Relaxed structures from a DFT study of interstitial Cl in YAl3N4 (Cm)

They can include metastable forms and reference structures, such as a clean host or a free molecule. Learned potentials proposed many of the starting structures, and made any amorphous part.

A periodic cell (Al27ClN36Y9, charge -1), relaxed in DD-RSH-CAM:
73
Lattice="0 -9.8123 0 9.1326 0 5.0285 -8.6343 -4.9061 5.0669" pbc="T T T"
N 0.241 -4.939 1.405
N 0.255 -1.621 1.399
N 0.151 -8.204 1.476
Al -1.327 -8.169 2.55
Al 1.697 -8.211 2.546
Al -1.286 -4.909 2.506
Al 1.733 -4.917 2.526
N 2.757 -3.284 2.502
Al 1.715 -1.651 2.539
Al -1.272 -1.629 2.514
N 2.744 -6.555 2.624
Al 4.636 -6.601 2.717
Al 4.65 -3.336 2.707
Al 4.667 -9.872 2.761
N 2.771 -9.897 2.874
Al -5.48 -4.604 3.239
N -4.461 -2.937 3.373
N -1.405 -9.822 3.51
N -1.404 -6.524 3.51
N -1.371 -3.283 3.469
N -4.601 -9.546 3.556
N 4.975 -8.21 3.649
N -4.595 -6.267 3.582
N 4.964 -4.959 3.631
N 4.997 -1.712 3.625
N 0.94 -11.494 4.278
N 0.958 -8.192 4.307
N 0.99 -4.926 4.282
Al 6.57 -8.163 4.515
Al 6.575 -4.923 4.484
Al 6.589 -1.625 4.481
Al 0.137 -9.842 4.635
Al 0.136 -6.555 4.632
Al 0.13 -3.307 4.625
Y 3.154 -8.421 4.846
Y 3.146 -1.815 4.798
Y 3.164 -5.15 4.88
Y -2.999 -13.117 5.026
Y -8.302 -11.506 5.114
Y -3.003 -9.863 5.061
Y -8.358 -8.193 5.098
Y -2.982 -6.575 5.087
Y -8.341 -4.89 5.076
Cl -5.851 -13.574 5.458
N 3.413 -10.053 6.349
N 3.381 -3.458 6.264
N -2.743 -11.512 6.414
N -2.725 -8.242 6.414
N 6.194 -8.11 6.433
N 3.407 -6.801 6.364
N -2.744 -4.939 6.426
N 6.218 -4.866 6.384
N 6.26 -1.558 6.367
N -0.167 -13.095 6.529
N -0.154 -9.834 6.549
N -0.169 -6.555 6.542
Al 5.339 -3.192 6.732
Al 5.35 -9.74 6.853
Al 5.311 -6.454 6.871
Al -1.017 -11.474 7.17
Al 1.598 -9.825 7.249
Al -1.011 -8.197 7.167
Al 1.599 -6.547 7.224
Al -1.016 -4.908 7.168
Al 1.612 -3.277 7.177
N 1.855 -11.455 8.144
Al 3.668 -11.211 8.061
Al 3.65 -7.928 8.131
N 1.838 -4.903 8.076
N 1.838 -8.173 8.169
N -1.158 -11.457 9.081
N -1.179 -8.19 9.073
N -1.187 -4.892 9.064

A periodic cell (Al27ClN36Y9, charge +1), relaxed in HSE06:
73
Lattice="0 -9.8123 0 9.1326 0 5.0285 -8.6343 -4.9061 5.0669" pbc="T T T"
N -0.023 -8.107 1.307
N -0.021 -1.667 1.31
N 0.147 -4.887 1.389
N 2.163 -9.792 1.514
Al 1.62 -8.04 2.14
Al 1.852 -4.886 2.118
Al 1.622 -1.731 2.142
Al -1.396 -11.436 2.51
Al -1.396 -8.147 2.509
Al -1.344 -4.886 2.487
N 4.735 -4.887 3.416
N -1.245 -9.791 3.473
N -1.272 -6.513 3.499
N -1.272 -3.259 3.499
N 4.902 -1.65 3.55
N 4.902 -8.126 3.55
N -4.643 -6.54 3.83
N -4.644 -3.227 3.829
Al -5.482 -4.885 3.862
N 1.222 -11.448 3.98
N -4.632 -9.79 3.962
N 1.221 -8.132 3.979
N 1.266 -4.884 3.982
Al -5.523 -11.428 4.422
Al -5.523 -8.154 4.422
Al 0.36 -9.79 4.492
Al 0.356 -6.511 4.501
Al 6.349 -4.886 4.456
Al 0.357 -3.258 4.502
Al 6.444 -8.048 4.629
Al 6.444 -1.725 4.629
Y 3.226 -8.174 4.948
Y 3.226 -1.599 4.948
Y 3.22 -4.887 5.008
Y -2.781 -13.102 5.086
Y -8.578 -11.375 5.051
Y -2.721 -9.793 5.084
Y -8.577 -8.209 5.052
Y -2.78 -6.485 5.085
Y -8.538 -4.887 5.081
N 3.358 -9.793 6.321
N 3.383 -6.553 6.307
Cl -4.799 -4.884 6.345
N 3.382 -3.221 6.307
N -2.552 -11.458 6.392
N -2.552 -8.13 6.393
N -2.261 -4.887 6.397
N 6.036 -11.416 6.541
N 0.097 -9.792 6.508
N 6.035 -8.166 6.54
N 0.172 -6.57 6.502
N 6.029 -4.885 6.471
N 0.172 -3.202 6.503
N -5.846 -11.47 6.554
N -5.845 -8.112 6.555
Al 5.094 -6.561 7.042
Al 5.095 -3.21 7.042
Al -0.844 -11.425 7.138
Al 5.042 -9.791 7.118
Al -0.844 -8.159 7.139
Al -0.583 -4.887 7.1
Al 1.887 -12.987 7.401
Al 1.883 -9.793 7.442
Al 1.888 -6.598 7.401
Al -3.988 -11.457 7.549
Al -3.989 -8.13 7.549
Al -3.113 -4.887 8.004
N 1.918 -4.887 8.301
N 2.015 -11.414 8.444
N 2.015 -8.172 8.445
N -1.426 -14.699 9.032
N -1.355 -11.385 9.024
N -1.354 -8.199 9.025

A periodic cell (Al27ClN36Y9, charge +1), relaxed in DD-RSH-CAM:
73
Lattice="0 -9.8123 0 9.1326 0 5.0285 -8.6343 -4.9061 5.0669" pbc="T T T"
N -0.025 -8.11 1.307
N -0.022 -1.663 1.31
N 0.141 -4.887 1.387
N 2.156 -9.79 1.51
Al 1.613 -8.04 2.139
Al 1.843 -4.885 2.117
Al 1.615 -1.727 2.14
Al -1.395 -11.439 2.508
Al -1.396 -8.149 2.507
Al -1.343 -4.888 2.487
N 4.746 -4.888 3.419
N -1.248 -9.794 3.474
N -1.268 -6.515 3.501
N -1.27 -3.26 3.502
N 4.909 -8.126 3.555
N 4.91 -1.652 3.556
N -4.644 -6.537 3.829
N -4.645 -3.229 3.828
Al -5.482 -4.884 3.878
N 1.223 -11.445 3.977
N -4.632 -9.789 3.96
N 7.202 -9.792 3.968
N 1.222 -8.134 3.976
N 1.265 -4.883 3.979
Al -5.525 -11.427 4.411
Al -5.524 -8.152 4.412
Al 0.358 -9.79 4.485
Al 0.358 -6.512 4.497
Al 6.354 -4.885 4.458
Al 0.358 -3.256 4.497
Al 6.441 -8.042 4.632
Al 6.442 -1.729 4.634
Y 3.227 -8.175 4.948
Y 3.227 -1.596 4.947
Y 3.218 -4.887 5.003
Y -2.782 -13.101 5.086
Y -8.576 -11.376 5.051
Y -2.722 -9.793 5.086
Y -8.576 -8.211 5.052
Y -2.78 -6.486 5.085
Y -8.547 -4.887 5.075
N 3.36 -9.793 6.323
N 3.381 -6.552 6.303
N 3.379 -3.222 6.302
N -2.55 -11.458 6.392
N -2.55 -8.129 6.392
Cl -4.806 -4.883 6.353
N -2.268 -4.887 6.401
N 0.097 -9.791 6.508
N 6.036 -8.161 6.543
N 0.177 -6.567 6.503
N 6.026 -4.884 6.475
N 0.176 -3.205 6.502
N 6.036 -1.608 6.545
N -5.854 -11.47 6.56
N -5.854 -8.111 6.562
Al 5.087 -6.557 7.041
Al 5.087 -3.213 7.041
Al -0.844 -11.424 7.137
Al 5.04 -9.79 7.117
Al -0.843 -8.16 7.138
Al -0.589 -4.886 7.078
Al 1.887 -9.794 7.443
Al 1.892 -6.595 7.4
Al 1.891 -3.182 7.399
Al -3.974 -11.458 7.558
Al -3.974 -8.131 7.557
Al -3.1 -4.888 8.013
N 1.926 -4.888 8.303
N 2.015 -11.416 8.44
N 2.017 -8.172 8.442
N -1.353 -11.383 9.026
N -1.352 -8.199 9.026
